Relaxed surfaces of Y2NiIr (Fm-3m)

Miller indices refer to the conventional cell with roughly a = 6.8 Å. A slab's termination, or an adsorbate's site, needn't be the most stable one. Unless it was free, the lattice is the bulk crystal's, which may come from another functional.

A (111) slab (8 Ir, 8 Ni and 16 Y atoms), relaxed in r2SCAN:
32
Lattice="4.8029 0 0 0 8.3188 0 0 0 30.9861" pbc="T T F"
Ni 0 8.303 8.261
Y 0 2.743 8.586
Y 2.401 6.947 8.562
Ir 2.401 1.386 9.628
Ir 0 5.556 9.659
Y 2.401 4.161 10.546
Y 0 0.006 10.704
Ni 0 2.82 11.435
Ni 2.401 6.898 11.502
Y 2.401 1.409 12.543
Y 0 5.531 12.534
Ir 2.401 4.155 13.53
Ir 0 0.01 13.605
Y 0 2.784 14.507
Y 2.401 6.924 14.498
Ni 2.401 1.384 15.473
Ni 0 5.548 15.513
Y 0 0.008 16.488
Y 2.401 4.148 16.479
Ir 2.401 6.922 17.381
Ir 0 2.777 17.456
Y 0 5.523 18.444
Y 2.401 1.401 18.452
Ni 0 0.035 19.484
Ni 2.401 4.113 19.551
Y 2.401 6.926 20.282
Y 0 2.772 20.44
Ir 2.401 1.376 21.327
Ir 0 5.546 21.358
Y 2.401 4.189 22.4
Y 0 8.305 22.425
Ni 2.401 6.948 22.726

A (111) slab (4 Ir, 4 Ni and 8 Y atoms), relaxed in r2SCAN with the first 6 atoms held:
16
Lattice="4.8029 0 0 -2.4014 4.1594 0 0 0 30.0057" pbc="T T F"
Y 2.401 1.386 12.552
Ir 0 0 13.532
Y 0 2.773 14.513
Ni 2.401 1.386 15.493
Y 0 0 16.473
Ir 0 2.773 17.454
Ni 0 0 8.194
Y 0 2.773 8.525
Ir 2.401 1.386 9.588
Y 0 0 10.636
Ni 0 2.773 11.516
Y 2.401 1.386 18.437
Ni 0 0 19.546
Y 0 2.773 20.395
Ir 2.401 1.386 21.29
Y 0 0 22.347

A (110) slab (6 Ir, 6 Ni and 12 Y atoms), relaxed in r2SCAN:
24
Lattice="4.8029 0 0 0 6.7923 0 0 0 27.3071" pbc="T T F"
Y 2.401 1.716 7.595
Y 2.401 5.077 7.595
Ni 0 0 7.949
Ir 0 3.396 7.896
Ni 2.401 3.396 9.923
Ir 2.401 0 9.955
Y 0 1.704 10.075
Y 0 5.089 10.075
Y 2.401 1.697 12.426
Y 2.401 5.095 12.426
Ni 0 0 12.541
Ir 0 3.396 12.522
Ir 2.401 0 14.785
Ni 2.401 3.396 14.766
Y 0 1.699 14.882
Y 0 5.094 14.882
Y 2.401 1.693 17.232
Y 2.401 5.1 17.232
Ni 0 0 17.384
Ir 0 3.396 17.352
Ir 2.401 0 19.411
Ni 2.401 3.396 19.358
Y 0 1.68 19.712
Y 0 5.112 19.712

A (331) slab (14 Ir, 14 Ni and 28 Y atoms), relaxed in r2SCAN:
56
Lattice="9.6057 0 0 2.4014 10.4676 0 0 0 26.2078" pbc="T T F"
Y 4.883 8.989 8.094
Y 9.529 8.991 8.09
Ni 2.403 10.005 8.159
Y 4.769 5.598 8.712
Y 9.645 5.605 8.708
Ir 7.207 7.316 8.672
Ir 2.405 7.39 8.657
Y 9.609 2.142 9.422
Y 4.799 2.153 9.473
Ni 2.41 3.923 9.468
Ni 7.195 3.905 9.466
Ir 2.394 0.539 10.088
Ir 7.213 0.537 10.087
Y 7.206 9.412 10.479
Ni 4.824 7.717 10.639
Ni 9.586 7.712 10.638
Y 2.402 9.375 10.579
Y 2.403 6.061 11.129
Y 7.204 6.054 11.123
Ir 4.801 4.367 11.397
Ir 9.608 4.384 11.392
Y 2.395 2.76 11.93
Y 7.21 2.75 11.922
Ni 4.798 1.195 12.226
Ni 9.61 1.219 12.259
Y 4.81 9.952 12.798
Y 9.599 9.952 12.801
Ir 7.203 8.284 13.052
Ir 2.403 8.243 13.156
Y 4.796 6.576 13.41
Y 9.613 6.576 13.407
Ni 7.2 4.841 13.949
Ni 2.406 4.865 13.982
Y 4.81 3.3 14.278
Y 9.6 3.31 14.286
Ir 2.403 1.693 14.811
Ir 7.202 1.676 14.816
Y 4.801 -0.001 15.079
Y 9.606 0.006 15.084
Y 7.204 7.153 15.629
Ni 4.781 8.811 15.569
Ni 9.625 8.815 15.57
Y 2.4 7.116 15.729
Ir 4.811 5.521 16.12
Ir 9.597 5.523 16.121
Ni 4.794 2.137 16.74
Ni 9.615 2.155 16.741
Y 2.405 3.907 16.735
Y 7.201 3.918 16.786
Y 2.435 0.462 17.495
Y 7.165 0.455 17.5
Ir 2.399 9.211 17.536
Ir 7.201 9.138 17.551
Ni 7.203 6.523 18.049
Y 4.723 7.538 18.113
Y 9.683 7.537 18.118

A (211) slab (8 Ir, 8 Ni and 16 Y atoms), relaxed in r2SCAN:
32
Lattice="4.8029 0 0 0 11.7645 0 0 0 25.0053" pbc="T T F"
Y 0 2.766 7.659
Y 0 8.543 7.703
Ir 0 5.634 7.963
Ni 0 11.515 8.038
Y 2.401 4.985 8.949
Y 2.401 10.86 8.916
Ir 2.401 2.031 9.119
Ni 2.401 8.019 9.184
Ni 0 3.823 10.278
Ir 0 9.733 10.321
Y 0 0.949 10.469
Y 0 6.808 10.498
Y 2.401 2.99 11.77
Ir 2.401 5.9 11.829
Y 2.401 8.874 11.792
Ni 2.401 11.751 11.771
Ir 0 1.943 13.176
Y 0 4.853 13.235
Ni 0 7.857 13.234
Y 0 10.734 13.214
Y 2.401 1.035 14.507
Y 2.401 6.894 14.536
Ni 2.401 4.02 14.727
Ir 2.401 9.874 14.685
Ni 0 11.589 15.821
Ir 0 5.812 15.886
Y 0 2.858 16.056
Y 0 8.748 16.09
Ir 2.401 2.209 17.043
Ni 2.401 8.092 16.967
Y 2.401 5.077 17.347
Y 2.401 11.065 17.303
